Relaxed structures from a DFT study of the rock-salt TiN(001) / CsCl-type RuAl(110) junction

They can include metastable forms and reference structures, such as a clean host or a free molecule. Learned potentials proposed many of the starting structures, and made any amorphous part.

The stack (15 Al, 20 N, 15 Ru and 20 Ti atoms), relaxed in r2SCAN under constraints:
70
Lattice="4.2254 0 0 0 8.7067 0 0 0 33" pbc="T T F"
N 0 0 6.5
Ti 2.113 0 6.5
Ti 0 2.177 6.5
N 2.113 2.177 6.5
N 0 4.353 6.5
Ti 2.113 4.353 6.5
Ti 0 6.53 6.5
N 2.113 6.53 6.5
Ti 0 0 8.604
N 2.113 0 8.604
N 0 2.177 8.604
Ti 2.113 2.177 8.604
Ti 0 4.353 8.604
N 2.113 4.353 8.604
N 0 6.53 8.604
Ti 2.113 6.53 8.604
N 0 0 10.713
Ti 2.113 0 10.662
Ti 0 2.168 10.722
N 2.113 2.175 10.733
N 0 4.353 10.695
Ti 2.113 4.353 10.687
Ti 0 6.538 10.721
N 2.112 6.531 10.733
N 2.112 0 12.815
Ti 2.112 2.114 12.832
N 0 2.174 12.829
Ti 0 4.352 12.779
N 2.113 4.353 12.807
N 0 6.532 12.829
Ti 2.113 6.592 12.831
Ti 0 0 12.875
N 0 4.353 14.822
N 2.112 2.199 14.949
Ti 0 2.258 14.873
Ti 2.112 4.354 14.948
Ti 0 6.448 14.873
N 2.112 6.507 14.947
N 4.225 8.705 14.866
Ti 2.112 8.704 15.307
Ru 2.113 2.791 17.025
Ru 2.113 5.921 17.024
Al 0 4.356 17.208
Al 0 1.406 17.542
Al 0 7.308 17.54
Ru 2.113 0.004 17.57
Ru 0 2.944 19.431
Al 2.113 4.357 19.365
Ru 0 5.769 19.43
Ru 0 0.003 19.586
Al 2.113 1.539 19.558
Al 2.113 7.174 19.556
Ru 2.113 0.003 21.633
Al 0 1.489 21.637
Ru 2.113 2.933 21.615
Al 0 4.356 21.618
Ru 2.113 5.78 21.615
Al 0 7.224 21.637
Ru 0 0.003 23.747
Al 2.113 1.454 23.747
Ru 0 2.905 23.747
Al 2.113 4.356 23.747
Ru 0 5.807 23.747
Al 2.113 7.259 23.747
Ru 2.113 0.003 25.879
Al 0 1.454 25.879
Ru 2.113 2.905 25.879
Al 0 4.356 25.879
Ru 2.113 5.807 25.879
Al 0 7.259 25.879

The stack (15 Al, 20 N, 15 Ru and 20 Ti atoms), relaxed in r2SCAN under constraints:
70
Lattice="4.2254 0 0 0 8.7067 0 0 0 33" pbc="T T F"
N 0 0 6.5
Ti 2.113 0 6.5
Ti 0 2.177 6.5
N 2.113 2.177 6.5
N 0 4.353 6.5
Ti 2.113 4.353 6.5
Ti 0 6.53 6.5
N 2.113 6.53 6.5
Ti 0 0 8.604
N 2.113 0 8.604
N 0 2.177 8.604
Ti 2.113 2.177 8.604
Ti 0 4.353 8.604
N 2.113 4.353 8.604
N 0 6.53 8.604
Ti 2.113 6.53 8.604
N 0 0.001 10.728
Ti 2.112 0.002 10.696
Ti 0 2.186 10.68
N 2.112 2.177 10.709
N 0 4.354 10.719
Ti 2.112 4.353 10.716
Ti 0 6.522 10.679
N 2.113 6.532 10.71
N 2.112 0.002 12.805
Ti 4.225 0 12.811
Ti 2.112 2.228 12.817
N 4.225 2.181 12.827
Ti 4.225 4.357 12.844
N 0 6.529 12.828
Ti 2.112 6.483 12.821
N 2.112 4.355 12.852
N 2.112 2.126 14.841
N 2.112 6.588 14.842
Ti 2.112 0.005 14.866
N 4.225 0.002 14.872
N 0 4.352 14.912
Ti 4.225 2.128 15.031
Ti 2.111 4.352 14.969
Ti 4.225 6.584 15.039
Ru 4.225 0.014 16.938
Al 2.112 1.547 17.325
Ru 0 3.047 17.349
Al 2.112 7.193 17.332
Ru 0 5.695 17.362
Al 2.112 4.37 17.695
Ru 2.112 0.016 19.381
Al 0 1.438 19.383
Al 0 7.303 19.386
Ru 2.112 2.86 19.546
Ru 2.113 5.878 19.548
Al 0 4.365 19.61
Ru 0 0.015 21.568
Al 2.113 1.432 21.629
Ru 0 2.886 21.621
Al 2.112 4.367 21.638
Ru 0 5.849 21.62
Al 2.112 7.305 21.629
Ru 2.113 0.014 23.737
Al 0 1.465 23.737
Ru 2.113 2.916 23.737
Al 0 4.368 23.737
Ru 2.113 5.819 23.737
Al 0 7.27 23.737
Ru 0 0.014 25.87
Al 2.113 1.465 25.87
Ru 0 2.916 25.87
Al 2.113 4.368 25.87
Ru 0 5.819 25.87
Al 2.113 7.27 25.87

One of the parted halves (20 N and 20 Ti atoms), relaxed in r2SCAN with the first 16 atoms held:
40
Lattice="4.2254 0 0 0 8.7067 0 0 0 33" pbc="T T F"
N 0 0 6.5
Ti 2.113 0 6.5
Ti 0 2.177 6.5
N 2.113 2.177 6.5
N 0 4.353 6.5
Ti 2.113 4.353 6.5
Ti 0 6.53 6.5
N 2.113 6.53 6.5
Ti 0 0 8.604
N 2.113 0 8.604
N 0 2.177 8.604
Ti 2.113 2.177 8.604
Ti 0 4.353 8.604
N 2.113 4.353 8.604
N 0 6.53 8.604
Ti 2.113 6.53 8.604
N 0 0 10.703
Ti 2.112 0 10.73
Ti 0 2.18 10.729
N 2.113 2.177 10.702
N 0 4.353 10.702
Ti 2.112 4.353 10.729
Ti 0 6.527 10.729
N 2.112 6.53 10.702
Ti 0 0 12.809
N 2.112 0 12.821
N 0 2.178 12.821
Ti 2.112 2.169 12.808
Ti 0 4.353 12.808
N 2.112 4.353 12.821
N 0 6.529 12.821
Ti 2.112 6.538 12.809
Ti 2.113 0 14.802
Ti 0 2.184 14.801
Ti 2.112 4.353 14.8
Ti 4.225 6.523 14.801
N 4.225 0 14.963
N 2.112 2.177 14.964
N 0 4.353 14.966
N 2.113 6.53 14.965

One of the parted halves (15 Al and 15 Ru atoms), relaxed in r2SCAN with the first 12 atoms held:
30
Lattice="4.2254 0 0 0 8.7067 0 0 0 33" pbc="T T F"
Ru 0 0.003 23.747
Al 2.113 1.454 23.747
Ru 0 2.905 23.747
Al 2.113 4.356 23.747
Ru 0 5.807 23.747
Al 2.113 7.259 23.747
Ru 2.113 0.003 25.879
Al 0 1.454 25.879
Ru 2.113 2.905 25.879
Al 0 4.356 25.879
Ru 2.113 5.807 25.879
Al 0 7.259 25.879
Ru 2.105 0.003 17.383
Al 4.218 1.454 17.384
Ru 2.105 2.905 17.383
Al 4.218 4.356 17.384
Ru 2.105 5.808 17.383
Al 4.218 7.259 17.384
Ru 4.222 0.003 19.504
Al 2.109 1.454 19.504
Ru 4.221 2.905 19.505
Al 2.109 4.356 19.504
Ru 4.221 5.807 19.505
Al 2.109 7.259 19.504
Ru 2.111 0.003 21.625
Al 4.223 1.454 21.626
Ru 2.111 2.905 21.625
Al 4.223 4.356 21.626
Ru 2.11 5.807 21.625
Al 4.223 7.259 21.626

One of the parted halves (15 Al and 15 Ru atoms, net moment 2.5 μB), relaxed in r2SCAN with the first 12 atoms held:
30
Lattice="4.2254 0 0 0 8.7067 0 0 0 33" pbc="T T F"
Ru 0 0.003 23.747
Al 2.113 1.454 23.747
Ru 0 2.905 23.747
Al 2.113 4.356 23.747
Ru 0 5.807 23.747
Al 2.113 7.259 23.747
Ru 2.113 0.003 25.879
Al 0 1.454 25.879
Ru 2.113 2.905 25.879
Al 0 4.356 25.879
Ru 2.113 5.807 25.879
Al 0 7.259 25.879
Ru 2.119 0.003 17.381
Al 0.006 1.454 17.381
Ru 2.119 2.905 17.381
Al 0.006 4.356 17.381
Ru 2.119 5.807 17.382
Al 0.006 7.259 17.381
Ru 0.005 0.003 19.501
Al 2.118 1.454 19.505
Ru 0.005 2.905 19.501
Al 2.118 4.356 19.505
Ru 0.005 5.807 19.501
Al 2.118 7.259 19.505
Ru 2.115 0.003 21.626
Al 0.002 1.454 21.624
Ru 2.115 2.905 21.625
Al 0.002 4.356 21.624
Ru 2.115 5.807 21.625
Al 0.002 7.258 21.624
